Relaxed structures from a DFT study of these cases:
- W (Im-3m)
- pseudomorphic W on Au(110)

They can include metastable forms and reference structures, such as a clean host or a free molecule. Learned potentials proposed many of the starting structures, and made any amorphous part.

Whole layers (Au11W, net moment 0.9 μB), relaxed in r2SCAN+rVV10 with the first 3 atoms held:
12
Lattice="2.8996 0 0 0 4.1007 0 0 0 36.5" pbc="T T F"
Au 0 0 2
Au 1.45 2.05 3.45
Au 0 0 4.9
Au 1.45 2.05 6.352
Au 0 0 7.808
Au 1.45 2.05 9.254
Au 0 0 10.714
Au 1.45 2.05 12.161
Au 0 0 13.632
Au 1.45 2.05 15.057
Au 0 0 16.786
W 1.45 2.05 17.761

Whole layers (Au11W, net moment 0.3 μB), relaxed in PBEsol with the first 3 atoms held:
12
Lattice="2.8872 0 0 0 4.0832 0 0 0 36.3441" pbc="T T F"
Au 0 0 1.992
Au 1.444 2.042 3.435
Au 0 0 4.879
Au 1.444 2.042 6.32
Au 0 0 7.769
Au 1.444 2.042 9.208
Au 0 0 10.659
Au 1.444 2.042 12.099
Au 0 0 13.559
Au 1.444 2.042 14.98
Au 0 0 16.689
W 1.444 2.042 17.654

Whole layers (Au11W), relaxed in rev-vdW-DF2 with the first 3 atoms held:
12
Lattice="2.9225 0 0 0 4.133 0 0 0 36.7876" pbc="T T F"
Au 0 0 2.016
Au 1.461 2.067 3.477
Au 0 0 4.938
Au 1.461 2.067 6.399
Au 0 0 7.863
Au 1.461 2.067 9.321
Au 0 0 10.788
Au 1.461 2.067 12.247
Au 0 0 13.721
Au 1.461 2.067 15.161
Au 0 0 16.905
W 1.461 2.067 17.854

Whole layers (Au11W, net moment 0.6 μB), relaxed in RPBE with the first 3 atoms held:
12
Lattice="2.9686 0 0 0 4.1982 0 0 0 37.368" pbc="T T F"
Au 0 0 2.048
Au 1.484 2.099 3.532
Au 0 0 5.016
Au 1.484 2.099 6.505
Au 0 0 7.992
Au 1.484 2.099 9.477
Au 0 0 10.966
Au 1.484 2.099 12.458
Au 0 0 13.951
Au 1.484 2.099 15.43
Au 0 0 17.236
W 1.484 2.099 18.147

Whole layers (Au11W2), relaxed in r2SCAN+rVV10 with the first 3 atoms held:
13
Lattice="2.8996 0 0 0 4.1007 0 0 0 36.5" pbc="T T F"
Au 0 0 2
Au 1.45 2.05 3.45
Au 0 0 4.9
Au 1.45 2.051 6.348
Au 0 0 7.807
Au 1.45 2.05 9.248
Au 0 0 10.709
Au 1.45 2.053 12.157
Au 0 0.005 13.608
Au 1.45 2.042 15.087
Au 0 4.061 16.489
W 1.45 1.957 18.053
W 0 0.264 19.168

Whole layers (Au11W2), relaxed in PBEsol with the first 3 atoms held:
13
Lattice="2.8872 0 0 0 4.0832 0 0 0 36.3441" pbc="T T F"
Au 0 0 1.992
Au 1.444 2.042 3.435
Au 0 0 4.879
Au 1.443 2.042 6.318
Au 2.885 0 7.771
Au 1.441 2.041 9.205
Au 2.88 4.083 10.661
Au 1.433 2.041 12.099
Au 2.874 4.082 13.549
Au 1.416 2.041 15.009
Au 2.842 4.082 16.43
W 1.31 2.041 17.904
W 0.359 4.082 19.13

Whole layers (Au11W2), relaxed in rev-vdW-DF2 with the first 3 atoms held:
13
Lattice="2.9225 0 0 0 4.133 0 0 0 36.7876" pbc="T T F"
Au 0 0 2.016
Au 1.461 2.067 3.477
Au 0 0 4.938
Au 1.463 2.067 6.397
Au 0.003 0 7.868
Au 1.465 2.067 9.319
Au 0.002 0 10.793
Au 1.462 2.067 12.25
Au 2.922 0 13.717
Au 1.447 2.067 15.198
Au 2.889 0.001 16.63
W 1.335 2.067 18.12
W 0.397 0 19.342

Whole layers (Au11W2), relaxed in RPBE with the first 3 atoms held:
13
Lattice="2.9686 0 0 0 4.1982 0 0 0 37.368" pbc="T T F"
Au 0 0 2.048
Au 1.484 2.099 3.532
Au 0 0 5.016
Au 1.487 2.098 6.5
Au 0.005 4.197 7.993
Au 1.492 2.096 9.468
Au 0.007 4.194 10.965
Au 1.492 2.094 12.447
Au 0.008 4.192 13.936
Au 1.48 2.092 15.449
Au 2.942 4.191 16.891
W 1.36 2.092 18.407
W 0.411 4.191 19.609

Whole layers (Au11W2, net moment 0.4 μB), relaxed in r2SCAN+rVV10 with the first 3 atoms held:
13
Lattice="2.8996 0 0 0 4.1007 0 0 0 36.5" pbc="T T F"
Au 0 0 2
Au 1.45 2.05 3.45
Au 0 0 4.9
Au 1.45 2.05 6.349
Au 0 0 7.807
Au 1.45 2.05 9.252
Au 0 0 10.708
Au 1.45 2.05 12.165
Au 0 0 13.605
Au 1.45 2.05 15.1
Au 0 0 16.484
W 1.45 2.05 18.075
W 0 0 19.151

Whole layers (Au11W2, net moment 0.9 μB), relaxed in r2SCAN+rVV10 with the first 3 atoms held:
13
Lattice="2.8996 0 0 0 4.1007 0 0 0 36.5" pbc="T T F"
Au 0 0 2
Au 1.45 2.05 3.45
Au 0 0 4.9
Au 1.45 2.05 6.352
Au 0 0 7.809
Au 1.45 2.05 9.256
Au 0 0 10.713
Au 1.45 2.05 12.167
Au 0 0 13.624
Au 1.45 2.05 15.08
Au 0 0 16.579
W 1.45 2.05 17.887
W 1.45 0 19.344

Whole layers (Au11W2), relaxed in r2SCAN+rVV10 with the first 3 atoms held:
13
Lattice="2.8996 0 0 0 4.1007 0 0 0 36.5" pbc="T T F"
Au 0 0 2
Au 1.45 2.05 3.45
Au 0 0 4.9
Au 1.45 2.05 6.35
Au 0 0 7.815
Au 1.45 2.05 9.254
Au 0 0 10.723
Au 1.45 2.05 12.17
Au 0 0 13.619
Au 1.45 2.05 15.114
Au 0 0 16.483
W 0 2.05 18.423
W 1.45 0 18.895

Whole layers (Au11W2, net moment 0.2 μB), relaxed in r2SCAN+rVV10 with the first 3 atoms held:
13
Lattice="2.8996 0 0 0 4.1007 0 0 0 36.5" pbc="T T F"
Au 0 0 2
Au 1.45 2.05 3.45
Au 0 0 4.9
Au 1.45 2.05 6.351
Au 0 0 7.806
Au 1.45 2.05 9.255
Au 0 0 10.705
Au 1.45 2.05 12.173
Au 0 0 13.583
Au 1.45 2.05 15.138
Au 0 0 16.419
W 0 2.05 18.123
W 0 0 19.586

Whole layers (Au11W2), relaxed in r2SCAN+rVV10 with the first 3 atoms held:
13
Lattice="2.8996 0 0 0 4.1007 0 0 0 36.5" pbc="T T F"
Au 0 0 2
Au 1.45 2.05 3.45
Au 0 0 4.9
Au 1.446 2.05 6.348
Au 2.89 4.1 7.808
Au 1.435 2.049 9.25
Au 2.877 4.099 10.712
Au 1.42 2.049 12.159
Au 2.863 4.099 13.614
Au 1.396 2.048 15.086
Au 2.823 4.098 16.505
W 1.28 2.048 17.992
W 0.341 4.098 19.217

Whole layers (Au11W3), relaxed in r2SCAN+rVV10 with the first 3 atoms held:
14
Lattice="2.8996 0 0 0 4.1007 0 0 0 36.5" pbc="T T F"
Au 0 0 2
Au 1.45 2.05 3.45
Au 0 0 4.9
Au 1.453 2.051 6.349
Au 0.007 0 7.809
Au 1.46 2.051 9.251
Au 0.013 0.001 10.713
Au 1.465 2.051 12.158
Au 0.023 0.001 13.618
Au 1.494 2.051 15.081
Au 0.035 0.001 16.522
W 1.431 2.051 18.04
W 0.341 0.001 19.309
W 2.121 2.051 20.387

Whole layers (Au11W3), relaxed in PBEsol with the first 3 atoms held:
14
Lattice="2.8872 0 0 0 4.0832 0 0 0 36.3441" pbc="T T F"
Au 0 0 1.991
Au 1.444 2.042 3.435
Au 0 0 4.879
Au 1.444 2.042 6.318
Au 0.002 0 7.771
Au 1.447 2.041 9.206
Au 0.006 4.083 10.662
Au 1.452 2.041 12.098
Au 0.004 4.082 13.553
Au 1.432 2.041 15.007
Au 0.001 4.082 16.446
W 1.51 2.041 17.951
W 2.609 4.082 19.232
W 0.835 2.041 20.312

Whole layers (Au11W3), relaxed in rev-vdW-DF2 with the first 3 atoms held:
14
Lattice="2.9225 0 0 0 4.133 0 0 0 36.7876" pbc="T T F"
Au 0 0 2.016
Au 1.461 2.067 3.477
Au 0 0 4.938
Au 1.46 2.067 6.397
Au 2.921 0 7.868
Au 1.459 2.066 9.321
Au 2.921 0 10.794
Au 1.459 2.066 12.25
Au 2.912 0 13.722
Au 1.43 2.066 15.197
Au 2.908 0 16.651
W 1.513 2.066 18.168
W 2.612 0 19.447
W 0.811 2.066 20.518

Whole layers (Au11W3), relaxed in RPBE with the first 3 atoms held:
14
Lattice="2.9686 0 0 0 4.1982 0 0 0 37.368" pbc="T T F"
Au 0 0 2.048
Au 1.484 2.099 3.532
Au 0 0 5.016
Au 1.488 2.099 6.5
Au 0.009 0 7.994
Au 1.498 2.099 9.471
Au 0.021 0 10.969
Au 1.51 2.099 12.448
Au 0.024 0 13.946
Au 1.489 2.099 15.445
Au 0.032 0 16.924
W 1.586 2.099 18.459
W 2.691 0 19.737
W 0.876 2.099 20.794

Whole layers (Au11W3), relaxed in r2SCAN+rVV10 with the first 3 atoms held:
14
Lattice="2.8996 0 0 0 4.1007 0 0 0 36.5" pbc="T T F"
Au 0 0 2
Au 1.45 2.05 3.45
Au 0 0 4.9
Au 1.452 2.05 6.348
Au 0.006 0 7.809
Au 1.458 2.051 9.251
Au 0.013 0 10.714
Au 1.466 2.051 12.158
Au 0.012 0.001 13.619
Au 1.443 2.051 15.082
Au 0.005 0.001 16.523
W 1.51 2.051 18.041
W 2.6 0.001 19.311
W 0.822 2.051 20.388

Whole layers (Au11W3), relaxed in r2SCAN+rVV10 with the first 3 atoms held:
14
Lattice="2.8996 0 0 0 4.1007 0 0 0 36.5" pbc="T T F"
Au 0 0 2
Au 1.45 2.05 3.45
Au 0 0 4.9
Au 1.45 2.051 6.35
Au 0 0.001 7.802
Au 1.45 2.051 9.253
Au 0 0.001 10.699
Au 1.45 2.052 12.163
Au 0 0.002 13.592
Au 1.45 2.053 15.098
Au 0 0.002 16.471
W 1.45 2.053 18.084
W 0 0.003 19.183
W 0 2.053 20.56

Whole layers (Au11W3), relaxed in r2SCAN+rVV10 with the first 3 atoms held:
14
Lattice="2.8996 0 0 0 4.1007 0 0 0 36.5" pbc="T T F"
Au 0 0 2
Au 1.45 2.05 3.45
Au 0 0 4.9
Au 1.45 2.051 6.349
Au 0 0.001 7.81
Au 1.45 2.052 9.249
Au 0 0.002 10.718
Au 1.45 2.053 12.154
Au 0 0.003 13.628
Au 1.45 2.053 15.071
Au 0 0.003 16.625
W 1.45 2.054 17.883
W 1.45 0.004 19.642
W 0 2.054 20.185

Whole layers (Au11W3, net moment 0.4 μB), relaxed in r2SCAN+rVV10 with the first 3 atoms held:
14
Lattice="2.8996 0 0 0 4.1007 0 0 0 36.5" pbc="T T F"
Au 0 0 2
Au 1.45 2.05 3.45
Au 0 0 4.9
Au 1.45 2.051 6.35
Au 0 0.001 7.809
Au 1.45 2.051 9.253
Au 0 0.001 10.717
Au 1.45 2.052 12.161
Au 0 0.002 13.634
Au 1.45 2.053 15.073
Au 0 0.003 16.63
W 1.45 2.053 17.896
W 1.45 0.003 19.319
W 1.45 2.053 20.644

Whole layers (Au11W3), relaxed in r2SCAN+rVV10 with the first 3 atoms held:
14
Lattice="2.8996 0 0 0 4.1007 0 0 0 36.5" pbc="T T F"
Au 0 0 2
Au 1.45 2.05 3.45
Au 0 0 4.9
Au 1.45 2.05 6.351
Au 0 0 7.812
Au 1.45 2.05 9.257
Au 0 0 10.716
Au 1.45 2.05 12.172
Au 0 0 13.604
Au 1.45 2.05 15.123
Au 0 0 16.483
W 0 2.05 18.194
W 1.45 0 19.347
W 0 2.05 20.55

Whole layers (Au11W3), relaxed in r2SCAN+rVV10 with the first 3 atoms held:
14
Lattice="2.8996 0 0 0 4.1007 0 0 0 36.5" pbc="T T F"
Au 0 0 2
Au 1.45 2.05 3.45
Au 0 0 4.9
Au 1.45 2.05 6.348
Au 0 0 7.806
Au 1.45 2.05 9.248
Au 0 4.1 10.706
Au 1.45 2.05 12.158
Au 0 4.1 13.59
Au 1.45 2.049 15.106
Au 0 4.1 16.45
W 0 2.049 18.296
W 1.45 4.099 19.006
W 1.45 2.049 20.513

Whole layers (Au11W3), relaxed in r2SCAN+rVV10 with the first 3 atoms held:
14
Lattice="2.8996 0 0 0 4.1007 0 0 0 36.5" pbc="T T F"
Au 0 0 2
Au 1.45 2.05 3.45
Au 0 0 4.9
Au 1.45 2.05 6.348
Au 0 0 7.81
Au 1.45 2.051 9.252
Au 0 0 10.714
Au 1.45 2.051 12.165
Au 0 0.001 13.599
Au 1.45 2.052 15.122
Au 0 0.001 16.462
W 0 2.052 18.072
W 0 0.002 19.835
W 1.45 2.052 20.316

Whole layers (Au11W3, net moment 0.4 μB), relaxed in r2SCAN+rVV10 with the first 3 atoms held:
14
Lattice="2.8996 0 0 0 4.1007 0 0 0 36.5" pbc="T T F"
Au 0 0 2
Au 1.45 2.05 3.45
Au 0 0 4.9
Au 1.45 2.05 6.35
Au 0 0 7.811
Au 1.45 2.05 9.258
Au 0 0 10.711
Au 1.45 2.05 12.176
Au 0 0 13.594
Au 1.45 2.05 15.129
Au 0 0 16.44
W 0 2.05 18.12
W 0 0 19.532
W 0 2.05 20.873

Whole layers (Au11W), relaxed in r2SCAN+rVV10 with the first 3 atoms held:
12
Lattice="2.8996 0 0 0 4.1007 0 0 0 36.5" pbc="T T F"
Au 0 0 2
Au 1.45 2.05 3.45
Au 0 0 4.9
Au 1.45 2.05 6.344
Au 0 0 7.809
Au 1.45 2.05 9.241
Au 0 0 10.721
Au 1.45 2.05 12.135
Au 0 0 13.656
Au 1.45 2.05 15.054
W 0 0 16.516
Au 1.45 2.05 17.808

Whole layers (Au11W), relaxed in PBEsol with the first 3 atoms held:
12
Lattice="2.8872 0 0 0 4.0832 0 0 0 36.3441" pbc="T T F"
Au 0 0 1.992
Au 1.444 2.042 3.435
Au 0 0 4.879
Au 1.444 2.042 6.314
Au 0 0 7.769
Au 1.444 2.042 9.196
Au 0 0 10.664
Au 1.444 2.042 12.075
Au 0 0 13.583
Au 1.444 2.042 14.975
W 0 0 16.429
Au 1.444 2.042 17.721

Whole layers (Au11W), relaxed in rev-vdW-DF2 with the first 3 atoms held:
12
Lattice="2.9225 0 0 0 4.133 0 0 0 36.7876" pbc="T T F"
Au 0 0 2.016
Au 1.461 2.067 3.477
Au 0 0 4.938
Au 1.461 2.067 6.393
Au 0 0 7.868
Au 1.461 2.067 9.311
Au 0 0 10.802
Au 1.461 2.067 12.228
Au 0 0 13.758
Au 1.461 2.067 15.165
W 0 0 16.622
Au 1.461 2.067 17.935

Whole layers (Au11W), relaxed in RPBE with the first 3 atoms held:
12
Lattice="2.9686 0 0 0 4.1982 0 0 0 37.368" pbc="T T F"
Au 0 0 2.048
Au 1.484 2.099 3.532
Au 0 0 5.016
Au 1.484 2.099 6.494
Au 0 0 7.995
Au 1.484 2.099 9.457
Au 0 0 10.979
Au 1.484 2.099 12.42
Au 0 0 13.991
Au 1.484 2.099 15.407
W 0 0 16.874
Au 1.484 2.099 18.198
